Relaxed structures: Fm-3m Pt(111) on P21/c Ba2Bi2O5(100)

14 cells of Pt(111) on 2 of Ba2Bi2O5(100), with [2-1-1] along [01-1]; the film is strained by +1.2% and −3.7% in the plane and +1.7% along its normal. The learned potential PET-MAD placed the film on the substrate, for up to three pairs of terminations. DFT then relaxed up to 6 Å on each side of the interface, with the rest of the substrate held and the rest of the film rigid, and the same atoms of each slab alone.

The interface (Ba24Bi24O60Pt84), relaxed in r2SCAN+rVV10:
192
Lattice="6.07 7.5427 0 -6.07 7.5427 0 0 0 48" pbc="T T F"
O -4.262 7.07 6.841
O 1.808 7.07 6.841
Bi -2.238 6.726 7.245
Bi 3.832 6.726 7.245
Bi 0.988 4.938 7.399
Bi 0.988 12.48 7.399
O -3.236 5.28 8.515
O 2.834 5.28 8.515
O 0.872 3.204 8.678
O -2.176 8.213 8.661
O 3.894 8.213 8.661
O 0.872 10.746 8.678
O -0.32 5.82 8.761
O -0.32 13.362 8.761
Ba -4.972 8.241 9.033
Ba 1.098 8.241 9.033
Ba -1.817 3.173 9.169
Ba -1.817 10.716 9.169
Ba 1.202 4.371 11.021
Ba -1.823 6.971 10.983
Ba 4.247 6.971 10.983
Ba 1.202 11.913 11.021
O -0.337 1.787 11.398
O -1.671 4.449 11.445
O -4.649 6.911 11.39
O 1.421 6.911 11.39
O -0.337 9.329 11.398
O -3.355 9.575 11.437
O 2.715 9.575 11.437
O -1.671 11.992 11.445
Bi -1.521 2.849 12.752
Bi -4.556 8.466 12.752
Bi 1.514 8.466 12.752
Bi -1.521 10.391 12.752
O 0.333 3.771 13.669
O -2.702 7.543 13.669
O 3.368 7.543 13.669
O 0.333 11.314 13.669
Bi 2.187 4.694 14.586
Bi -0.849 6.62 14.586
Bi 5.222 6.62 14.586
Bi 2.187 12.237 14.586
O 2.303 3.107 15.909
O -2.051 5.541 15.927
O 4.019 5.541 15.927
O 0.984 5.773 15.927
O -0.732 8.207 15.909
O 5.338 8.207 15.909
O 2.303 10.649 15.909
O 0.984 13.316 15.927
Ba -0.539 3.19 16.314
Ba -3.574 8.124 16.314
Ba 2.496 8.124 16.314
Ba -0.539 10.732 16.314
Ba 2.555 4.353 18.239
Ba -0.48 6.961 18.239
Ba 5.59 6.961 18.239
Ba 2.555 11.896 18.239
O 1.033 1.77 18.625
O -0.287 4.436 18.644
O -3.321 6.878 18.644
O 2.749 6.878 18.644
O 1.033 9.313 18.625
O -2.002 9.544 18.625
O 4.068 9.544 18.625
O -0.287 11.979 18.644
Bi -0.17 2.849 19.966
Bi -3.205 8.466 19.966
Bi 2.865 8.466 19.966
Bi -0.17 10.391 19.966
O 1.684 3.771 20.883
O -1.351 7.543 20.883
O 4.719 7.543 20.883
O 1.684 11.314 20.883
Bi -2.532 4.694 21.8
Bi 3.538 4.694 21.8
Bi 0.503 6.62 21.8
Bi 0.503 14.163 21.8
O -2.374 3.136 23.145
O -3.745 5.766 23.119
O 2.324 5.771 23.13
O 0.662 8.208 23.088
O -2.426 10.663 23.128
O -0.713 13.074 23.103
O -0.709 5.588 23.159
O -5.431 8.178 23.172
Ba 0.786 3.21 23.511
Ba -2.248 8.133 23.458
Ba 3.811 8.126 23.485
Ba 0.794 10.727 23.491
Ba -2.201 12.039 25.439
Ba -2.248 4.47 25.49
Ba 0.738 7.004 25.451
Ba -5.224 7.02 25.584
O -0.624 9.395 25.676
O 1.055 4.514 25.818
O -2.153 6.984 25.83
O 4.233 6.982 25.797
O 2.271 9.163 25.76
O 1.029 12.013 25.767
O -0.651 2.084 25.949
O -3.772 9.441 25.97
Bi 3.853 8.583 27.128
Bi -2.097 8.693 27.065
Bi 0.884 10.474 27.132
Bi 0.829 3.029 27.224
O -1.485 10.988 27.646
O 3.2 10.757 27.677
Pt 0.215 6.857 29.53
Pt -0.658 1.437 29.612
Pt -0.221 4.201 29.604
Pt 2.343 5.254 29.632
Pt -2.401 5.803 29.639
Pt 4.99 6.332 29.63
Pt -4.576 7.379 29.558
Pt 2.787 7.905 29.603
Pt -1.543 11.192 29.617
Pt 1.945 2.541 29.701
Pt -1.985 8.416 29.74
Pt 0.647 9.525 29.748
Pt 3.293 10.71 29.678
Pt 1.068 12.276 29.656
Pt 0.343 2.733 31.986
Pt 2.963 3.822 31.958
Pt -1.801 4.356 31.971
Pt 0.8 5.422 31.958
Pt -3.958 5.978 31.972
Pt 3.411 6.51 31.958
Pt -1.341 7.044 31.994
Pt 6.008 7.579 31.971
Pt 1.235 8.108 31.977
Pt -3.554 8.651 31.996
Pt 3.823 9.2 31.951
Pt -0.945 9.748 32.003
Pt 1.667 10.833 31.993
Pt -0.513 12.432 31.956
Pt 1.844 6.703 34.244
Pt 0.965 1.315 34.267
Pt -1.205 2.93 34.261
Pt 1.402 4.007 34.265
Pt -3.358 4.554 34.268
Pt 4.008 5.085 34.256
Pt -0.754 5.626 34.256
Pt -2.925 7.247 34.269
Pt 4.437 7.779 34.258
Pt -0.321 8.327 34.281
Pt 2.277 9.402 34.267
Pt -2.499 9.943 34.265
Pt 0.107 11.022 34.264
Pt 0.542 13.709 34.257
Pt -0.589 1.524 36.542
Pt 2.013 2.601 36.542
Pt -0.155 4.217 36.542
Pt 2.446 5.295 36.542
Pt -2.323 5.834 36.542
Pt 5.048 6.372 36.542
Pt 0.279 6.911 36.542
Pt -4.491 7.45 36.542
Pt 2.88 7.989 36.542
Pt -1.889 8.528 36.542
Pt 0.712 9.605 36.542
Pt 3.313 10.683 36.542
Pt -1.456 11.221 36.542
Pt 1.146 12.299 36.542
Pt -0.006 0.076 38.83
Pt 0.427 2.77 38.83
Pt 3.029 3.848 38.83
Pt -1.74 4.386 38.83
Pt 0.861 5.464 38.83
Pt -3.908 6.003 38.83
Pt 3.462 6.542 38.83
Pt -1.307 7.08 38.83
Pt 1.295 8.158 38.83
Pt -3.475 8.697 38.83
Pt 3.896 9.235 38.83
Pt -0.873 9.774 38.83
Pt 1.728 10.852 38.83
Pt -0.44 12.468 38.83
Pt 1.012 1.332 41.158
Pt -1.156 2.948 41.158
Pt 1.446 4.026 41.158
Pt -3.323 4.564 41.158
Pt 4.047 5.103 41.158
Pt -0.722 5.642 41.158
Pt 1.879 6.719 41.158
Pt -2.89 7.258 41.158
Pt 4.481 7.797 41.158
Pt -0.288 8.336 41.158
Pt 2.313 9.413 41.158
Pt -2.456 9.952 41.158
Pt 0.145 11.03 41.158
Pt 0.579 13.723 41.158

The strained slab of Fm-3m Pt(111) alone (Pt84), relaxed in r2SCAN+rVV10:
84
Lattice="6.07 7.5427 0 -6.07 7.5427 0 0 0 25.6" pbc="T T F"
Pt -0.655 1.511 7.077
Pt 1.946 2.588 7.076
Pt -0.222 4.205 7.076
Pt 2.379 5.282 7.076
Pt -2.39 5.821 7.076
Pt 4.981 6.359 7.076
Pt 0.211 6.899 7.077
Pt -4.558 7.437 7.077
Pt 2.813 7.976 7.077
Pt -1.957 8.515 7.077
Pt 0.645 9.592 7.078
Pt 3.247 10.67 7.077
Pt -1.523 11.208 7.077
Pt 1.079 12.286 7.076
Pt 0.369 2.734 9.388
Pt 2.971 3.811 9.388
Pt -1.797 4.351 9.388
Pt 0.804 5.428 9.387
Pt -3.965 5.967 9.387
Pt 3.405 6.505 9.387
Pt -1.364 7.045 9.388
Pt 6.006 7.583 9.388
Pt 1.237 8.122 9.388
Pt -3.533 8.661 9.388
Pt 3.838 9.2 9.388
Pt -0.931 9.738 9.388
Pt 1.671 10.816 9.388
Pt -0.497 12.432 9.387
Pt 0.97 1.271 11.667
Pt -1.198 2.887 11.667
Pt 1.403 3.965 11.667
Pt -3.366 4.504 11.667
Pt 4.005 5.042 11.666
Pt -0.764 5.581 11.667
Pt 1.837 6.658 11.667
Pt -2.932 7.197 11.667
Pt 4.439 7.736 11.667
Pt -0.33 8.275 11.667
Pt 2.271 9.352 11.667
Pt -2.499 9.891 11.667
Pt 0.103 10.969 11.667
Pt 0.537 13.662 11.666
Pt -0.605 1.431 13.942
Pt 1.997 2.509 13.942
Pt -0.171 4.125 13.942
Pt 2.43 5.203 13.942
Pt -2.339 5.742 13.942
Pt 5.032 6.28 13.942
Pt 0.263 6.819 13.942
Pt -4.507 7.358 13.942
Pt 2.864 7.897 13.942
Pt -1.905 8.435 13.942
Pt 0.696 9.513 13.942
Pt 3.298 10.591 13.942
Pt -1.472 11.129 13.942
Pt 1.13 12.207 13.942
Pt 0.412 2.678 16.23
Pt 3.013 3.756 16.23
Pt -1.756 4.294 16.23
Pt 0.845 5.372 16.23
Pt -3.924 5.911 16.23
Pt 3.447 6.449 16.23
Pt -1.323 6.988 16.23
Pt 6.048 7.527 16.23
Pt 1.279 8.066 16.23
Pt -3.49 8.605 16.23
Pt 3.88 9.143 16.23
Pt -0.889 9.682 16.23
Pt 1.712 10.76 16.23
Pt -0.456 12.376 16.23
Pt 0.997 1.24 18.558
Pt -1.171 2.856 18.558
Pt 1.43 3.934 18.558
Pt -3.339 4.472 18.558
Pt 4.032 5.011 18.558
Pt -0.738 5.55 18.558
Pt 1.864 6.627 18.558
Pt -2.906 7.166 18.558
Pt 4.465 7.705 18.558
Pt -0.304 8.244 18.558
Pt 2.297 9.321 18.558
Pt -2.472 9.86 18.558
Pt 0.129 10.938 18.558
Pt 0.563 13.631 18.558
